Relaxed structures: R3m MoS2(0001) on R-3m B(10-11)

7 cells of MoS2(0001) on 3 of B(10-11), with [5-4-10] along [2-31-1]; the film is strained by +4.7% and +0.9% in the plane and −1.0% along its normal. The learned potential PET-MAD placed the film on the substrate, for up to three pairs of terminations. DFT then relaxed up to 6 Å on each side of the interface, with the rest of the substrate held and the rest of the film rigid, and the same atoms of each slab alone.

The interface (144 B, 28 Mo and 56 S atoms), relaxed in r2SCAN+rVV10:
228
Lattice="-7.344 -4.4025 0 7.344 -4.4025 0 0 0 51.2" pbc="T T F"
B -2.446 -6.132 6.716
B 2.45 -6.132 6.716
B -4.895 -3.325 6.668
B 0.001 -3.325 6.668
B 4.897 -3.325 6.668
B 0.002 -1.73 6.716
B -0.899 -6.924 7.105
B 0.896 -6.925 7.104
B -3.347 -2.522 7.105
B -1.552 -2.523 7.104
B 1.549 -2.522 7.105
B 3.344 -2.523 7.104
B -3.322 -5.492 8.029
B -1.572 -5.492 8.03
B 1.574 -5.492 8.029
B 3.324 -5.492 8.03
B -5.786 -3.996 7.963
B -4.008 -3.996 7.964
B -0.89 -3.996 7.963
B 0.888 -3.996 7.964
B 4.006 -3.996 7.963
B 5.784 -3.996 7.964
B -0.874 -1.09 8.029
B 0.876 -1.09 8.03
B -1.005 -6.967 8.896
B 1.007 -6.967 8.895
B -3.453 -2.564 8.896
B -1.441 -2.565 8.895
B 1.443 -2.564 8.896
B 3.455 -2.565 8.895
B -4.896 -3.492 9.379
B 0 -3.492 9.379
B 4.896 -3.492 9.379
B -2.448 -6.112 9.466
B 2.448 -6.112 9.466
B 0 -1.71 9.466
B 0.001 -6.441 10.502
B -2.447 -2.038 10.502
B 2.449 -2.038 10.502
B -4.896 -4.636 10.595
B 0 -4.636 10.595
B 4.896 -4.636 10.595
B -3.453 -5.583 11.078
B -1.443 -5.583 11.078
B 1.443 -5.583 11.078
B 3.453 -5.583 11.078
B -1.005 -1.181 11.078
B 1.005 -1.181 11.078
B -0.871 -7.053 11.925
B 0.871 -7.053 11.925
B -3.319 -2.65 11.925
B -1.577 -2.65 11.925
B 1.577 -2.65 11.925
B 3.319 -2.65 11.925
B -5.767 -4.156 12.005
B -4.025 -4.156 12.005
B -0.871 -4.156 12.005
B 0.871 -4.156 12.005
B 4.025 -4.156 12.005
B 5.767 -4.156 12.005
B -3.453 -5.625 12.852
B -1.443 -5.625 12.852
B 1.443 -5.625 12.852
B 3.453 -5.625 12.852
B -1.005 -1.223 12.852
B 1.005 -1.223 12.852
B 0 -6.568 13.354
B -4.896 -4.781 13.445
B 0 -4.781 13.445
B 4.896 -4.781 13.445
B -2.448 -2.166 13.354
B 2.448 -2.166 13.354
B -2.448 -5.066 14.5
B 2.448 -5.066 14.5
B 0 -0.664 14.5
B 0 -7.682 14.592
B -2.448 -3.279 14.592
B 2.448 -3.279 14.592
B -5.901 -4.222 15.094
B -3.891 -4.222 15.094
B -1.005 -4.222 15.094
B 1.005 -4.222 15.094
B 3.891 -4.222 15.094
B 5.901 -4.222 15.094
B -3.319 -5.691 15.941
B -1.577 -5.691 15.941
B 1.577 -5.691 15.941
B 3.319 -5.691 15.941
B -0.871 -1.289 15.941
B 0.871 -1.289 15.941
B -0.871 -7.197 16.021
B 0.871 -7.197 16.021
B -3.319 -2.795 16.021
B -1.577 -2.795 16.021
B 1.577 -2.795 16.021
B 3.319 -2.795 16.021
B -5.901 -4.264 16.868
B -3.891 -4.264 16.868
B -1.005 -4.264 16.868
B 1.005 -4.264 16.868
B 3.891 -4.264 16.868
B 5.901 -4.264 16.868
B -2.45 -5.197 17.377
B 2.444 -5.208 17.352
B 0.006 -0.801 17.365
B 0.005 -7.822 17.463
B -2.451 -3.409 17.459
B 2.446 -3.424 17.463
B -4.883 -3.721 18.54
B -0.02 -3.711 18.515
B 4.908 -3.701 18.492
B -2.458 -6.298 18.631
B 2.439 -6.331 18.564
B 0.019 -1.909 18.602
B -1.024 -7.253 19.095
B 1.019 -7.287 19.075
B 1.429 -2.894 19.067
B 3.469 -2.875 19.075
B -3.458 -2.848 19.072
B -1.428 -2.839 19.091
B 4.045 -4.343 19.901
B 5.784 -4.329 19.928
B 1.538 -5.828 19.959
B 3.303 -5.807 19.954
B -5.734 -4.313 20.041
B -3.996 -4.294 20.033
B -0.914 -4.307 19.99
B 0.824 -4.337 19.96
B -0.829 -1.413 20.027
B 0.929 -1.444 20.027
B -3.349 -5.856 20.091
B -1.6 -5.841 20.097
B -0.911 -7.324 20.85
B 0.888 -7.267 20.836
B 1.564 -2.955 20.82
B 3.335 -2.984 20.823
B -3.334 -2.796 20.821
B -1.544 -2.828 20.849
B 2.392 -6.292 21.364
B 4.901 -3.908 21.354
B -0.089 -3.729 21.387
B -4.808 -3.591 21.425
B 0.135 -2.048 21.421
B -2.53 -6.604 21.475
S 5.212 -5.106 22.944
S 2.224 -5.173 23.059
S -0.742 -4.269 23.205
S -4.257 -3.812 23.277
S 0.896 -1.711 23.275
S 0.073 -7.432 23.437
S -2.946 -6.523 23.364
Mo 3.619 -6.245 24.669
Mo 2.493 -3.019 24.683
Mo 0.497 -5.584 24.812
Mo -2.567 -4.731 24.842
Mo 5.656 -3.567 24.835
Mo -5.952 -4.307 24.88
Mo -0.64 -2.512 24.886
S 5.315 -5.542 26.239
S 2.32 -4.894 26.184
S -3.128 -6.68 26.26
S -4.101 -3.607 26.316
S 1.156 -1.835 26.317
S 0.065 -7.408 26.426
S -0.841 -4.324 26.419
S 1.881 -6.716 29.364
S -1.266 -6.087 29.364
S -4.413 -5.458 29.364
S 3.98 -4.2 29.364
S 0.832 -3.571 29.364
S -2.315 -2.943 29.364
S -0.217 -0.427 29.364
Mo 0.126 -7.353 30.896
Mo -3.022 -6.724 30.896
Mo 5.372 -5.466 30.896
Mo 2.224 -4.838 30.896
Mo -0.923 -4.209 30.896
Mo -4.071 -3.58 30.896
Mo 1.175 -1.693 30.896
S 1.88 -6.718 32.427
S -1.268 -6.089 32.427
S -4.415 -5.46 32.427
S 3.978 -4.202 32.427
S 0.831 -3.573 32.427
S -2.317 -2.944 32.427
S -0.219 -0.428 32.427
S 3.63 -6.087 35.503
S 0.482 -5.458 35.503
S -2.665 -4.829 35.503
S -5.812 -4.2 35.503
S 5.728 -3.571 35.503
S 2.581 -2.943 35.503
S -0.567 -2.314 35.503
Mo 1.874 -6.724 37.035
Mo -1.273 -6.095 37.035
Mo -4.42 -5.466 37.035
Mo 3.973 -4.209 37.035
Mo 0.825 -3.58 37.035
Mo -2.322 -2.951 37.035
Mo -0.224 -0.435 37.035
S 3.628 -6.089 38.566
S 0.481 -5.46 38.566
S -2.667 -4.831 38.566
S -5.814 -4.202 38.566
S 5.726 -3.573 38.566
S 2.579 -2.944 38.566
S -0.568 -2.315 38.566
S 0.151 -7.311 41.594
S -2.996 -6.683 41.594
S 5.397 -5.425 41.594
S 2.249 -4.796 41.594
S -0.898 -4.167 41.594
S -4.045 -3.538 41.594
S 1.2 -1.651 41.594
Mo 3.641 -6.064 43.125
Mo 0.493 -5.435 43.125
Mo -2.654 -4.806 43.125
Mo -5.802 -4.177 43.125
Mo 5.739 -3.548 43.125
Mo 2.591 -2.919 43.125
Mo -0.556 -2.29 43.125
S 0.15 -7.313 44.655
S -2.998 -6.684 44.655
S 5.395 -5.426 44.655
S 2.248 -4.797 44.655
S -0.9 -4.168 44.655
S -4.047 -3.54 44.655
S 1.199 -1.653 44.655

The strained slab of R3m MoS2(0001) alone (28 Mo and 56 S atoms), relaxed in r2SCAN+rVV10:
84
Lattice="-7.344 -4.4025 0 7.344 -4.4025 0 0 0 34.56" pbc="T T F"
S 0.018 -7.351 6.587
S -3.13 -6.722 6.587
S 5.264 -5.464 6.587
S 2.116 -4.835 6.587
S -1.031 -4.206 6.587
S -4.179 -3.577 6.587
S 1.067 -1.691 6.587
Mo 3.51 -6.101 8.114
Mo 0.363 -5.472 8.114
Mo -2.785 -4.843 8.114
Mo -5.932 -4.214 8.114
Mo 5.608 -3.585 8.114
Mo 2.461 -2.956 8.114
Mo -0.687 -2.327 8.114
S 0.018 -7.351 9.64
S -3.13 -6.722 9.64
S 5.263 -5.465 9.64
S 2.116 -4.836 9.64
S -1.031 -4.207 9.64
S -4.179 -3.578 9.64
S 1.067 -1.691 9.64
S 1.783 -6.693 12.682
S -1.365 -6.065 12.682
S -4.512 -5.436 12.682
S 3.881 -4.178 12.682
S 0.734 -3.549 12.682
S -2.414 -2.92 12.682
S -0.315 -0.404 12.682
Mo 0.027 -7.331 14.214
Mo -3.12 -6.702 14.214
Mo 5.273 -5.444 14.214
Mo 2.126 -4.815 14.214
Mo -1.022 -4.186 14.214
Mo -4.169 -3.557 14.214
Mo 1.076 -1.67 14.214
S 1.781 -6.695 15.745
S -1.366 -6.066 15.745
S -4.514 -5.437 15.745
S 3.879 -4.179 15.745
S 0.732 -3.55 15.745
S -2.415 -2.921 15.745
S -0.317 -0.406 15.745
S 3.531 -6.065 18.821
S 0.384 -5.436 18.821
S -2.763 -4.807 18.821
S -5.911 -4.178 18.821
S 5.63 -3.549 18.821
S 2.482 -2.92 18.821
S -0.665 -2.291 18.821
Mo 1.776 -6.702 20.353
Mo -1.372 -6.073 20.353
Mo -4.519 -5.444 20.353
Mo 3.874 -4.186 20.353
Mo 0.727 -3.557 20.353
Mo -2.421 -2.928 20.353
Mo -0.322 -0.412 20.353
S 3.53 -6.066 21.884
S 0.382 -5.437 21.884
S -2.765 -4.808 21.884
S -5.913 -4.179 21.884
S 5.628 -3.55 21.884
S 2.481 -2.921 21.884
S -0.667 -2.292 21.884
S 0.053 -7.289 24.912
S -3.095 -6.66 24.912
S 5.298 -5.402 24.912
S 2.151 -4.773 24.912
S -0.997 -4.144 24.912
S -4.144 -3.515 24.912
S 1.102 -1.629 24.912
Mo 3.542 -6.041 26.443
Mo 0.395 -5.412 26.443
Mo -2.753 -4.783 26.443
Mo -5.9 -4.154 26.443
Mo 5.64 -3.526 26.443
Mo 2.493 -2.897 26.443
Mo -0.655 -2.268 26.443
S 0.051 -7.29 27.973
S -3.096 -6.662 27.973
S 5.297 -5.404 27.973
S 2.149 -4.775 27.973
S -0.998 -4.146 27.973
S -4.146 -3.517 27.973
S 1.1 -1.63 27.973
